Relaxed structures: C2/m CoGe(100) on P42/mnm FeF2(101)

3 cells of CoGe(100) on 2 of FeF2(101), with [001] along [010]; the film is strained by +2.5% and −5.0% in the plane and +1.1% along its normal. The learned potential PET-MAD placed the film on the substrate, for up to three pairs of terminations. DFT then relaxed up to 6 Å on each side of the interface, with the rest of the substrate held and the rest of the film rigid, and the same atoms of each slab alone.

The strained slab of C2/m CoGe(100) alone (36 Co and 36 Ge atoms), relaxed in r2SCAN+rVV10:
72
Lattice="4.6183 0 0 0 11.3878 0 0 0 28.8" pbc="T T F"
Ge 1.271 2.357 6.522
Ge 1.271 6.153 6.522
Ge 1.271 9.949 6.522
Co 3.576 2.357 6.962
Co 3.576 6.153 6.962
Co 3.576 9.949 6.962
Co 0.306 0.459 7.802
Co 0.306 4.255 7.802
Co 0.306 8.051 7.802
Ge 2.603 0.459 7.967
Ge 2.603 4.255 7.967
Ge 2.603 8.051 7.967
Ge 0.238 2.357 9.275
Ge 0.238 6.153 9.275
Ge 0.238 9.949 9.275
Co 1.405 0.459 10.081
Co 3.732 0.459 10.067
Co 1.405 4.255 10.081
Co 3.732 4.255 10.067
Co 1.405 8.051 10.081
Co 3.732 8.051 10.067
Ge 2.591 2.357 10.875
Ge 2.591 6.153 10.875
Ge 2.591 9.949 10.875
Ge 0.238 0.458 12.202
Ge 0.238 4.254 12.202
Ge 0.238 8.05 12.202
Co 2.557 0.46 12.315
Co 2.557 4.255 12.315
Co 2.557 8.051 12.315
Co 3.966 2.352 13.593
Co 3.966 6.148 13.593
Co 3.966 9.944 13.593
Ge 1.667 2.351 13.709
Ge 1.667 6.147 13.709
Ge 1.667 9.943 13.709
Ge 3.937 0.46 15.02
Ge 3.937 4.256 15.02
Ge 3.937 8.052 15.02
Co 0.496 2.356 15.835
Co 2.806 2.355 15.836
Co 0.496 6.152 15.835
Co 2.806 6.151 15.836
Co 0.496 9.948 15.835
Co 2.806 9.947 15.836
Ge 1.676 0.456 16.652
Ge 1.676 4.252 16.652
Ge 1.676 8.048 16.652
Ge 3.916 2.351 17.953
Ge 3.916 6.147 17.953
Ge 3.916 9.943 17.953
Co 1.613 2.354 18.077
Co 1.613 6.15 18.077
Co 1.613 9.946 18.077
Co 2.995 0.457 19.295
Co 2.995 4.253 19.295
Co 2.995 8.049 19.295
Ge 0.699 0.455 19.418
Ge 0.699 4.251 19.418
Ge 0.699 8.047 19.418
Ge 2.928 2.354 20.781
Ge 2.928 6.15 20.781
Ge 2.928 9.946 20.781
Co 4.136 0.455 21.484
Co 4.136 4.251 21.484
Co 4.136 8.047 21.484
Co 1.802 0.457 21.555
Co 1.802 4.253 21.555
Co 1.802 8.049 21.555
Ge 0.63 2.354 22.246
Ge 0.63 6.15 22.246
Ge 0.63 9.946 22.246

The strained slab of C2/m CoGe(100) alone (36 Co and 36 Ge atoms), relaxed in r2SCAN+rVV10:
72
Lattice="4.6183 0 0 0 11.3878 0 0 0 28.8" pbc="T T F"
Ge 1.208 0.528 6.545
Ge 1.208 4.324 6.545
Ge 1.208 8.119 6.545
Co 0.02 2.426 7.166
Co 0.02 6.221 7.166
Co 0.02 10.017 7.166
Co 2.313 2.426 7.258
Co 2.313 6.221 7.258
Co 2.313 10.017 7.258
Ge 3.516 0.528 7.961
Ge 3.516 4.324 7.962
Ge 3.516 8.12 7.962
Ge 1.145 2.425 9.351
Co 3.475 2.425 9.4
Ge 1.145 6.221 9.351
Co 3.475 6.222 9.4
Ge 1.145 10.017 9.351
Co 3.475 10.018 9.4
Co 0.239 0.528 10.711
Co 0.239 4.324 10.711
Co 0.239 8.12 10.711
Ge 2.565 0.527 10.844
Ge 2.565 4.323 10.845
Ge 2.565 8.119 10.845
Ge 0.202 2.426 12.15
Ge 0.202 6.222 12.15
Ge 0.202 10.018 12.15
Co 1.38 0.526 12.965
Co 3.69 0.525 12.966
Co 1.38 4.322 12.965
Co 3.69 4.321 12.966
Co 1.38 8.118 12.965
Co 3.69 8.117 12.966
Ge 2.559 2.422 13.782
Ge 2.559 6.218 13.782
Ge 2.559 10.014 13.782
Ge 0.209 0.527 15.095
Ge 0.209 4.322 15.095
Ge 0.209 8.118 15.095
Co 2.528 0.528 15.207
Co 2.528 4.324 15.207
Co 2.528 8.12 15.207
Co 3.937 2.42 16.485
Co 3.937 6.216 16.485
Co 3.937 10.012 16.485
Ge 1.638 2.419 16.601
Ge 1.638 6.215 16.601
Ge 1.638 10.011 16.601
Ge 3.902 0.524 17.916
Ge 3.902 4.32 17.916
Ge 3.902 8.116 17.916
Co 0.456 2.421 18.716
Co 2.763 2.424 18.723
Co 0.456 6.217 18.716
Co 2.763 6.22 18.723
Co 0.456 10.013 18.716
Co 2.763 10.016 18.723
Ge 1.645 0.526 19.539
Ge 1.645 4.322 19.539
Ge 1.645 8.118 19.539
Ge 3.869 2.421 20.85
Ge 3.869 6.217 20.85
Ge 3.869 10.012 20.85
Co 1.55 2.424 20.968
Co 1.55 6.22 20.968
Co 1.55 10.016 20.968
Co 2.896 0.524 21.907
Co 2.896 4.32 21.907
Co 2.896 8.116 21.907
Ge 0.586 0.525 22.248
Ge 0.586 4.321 22.248
Ge 0.586 8.117 22.248
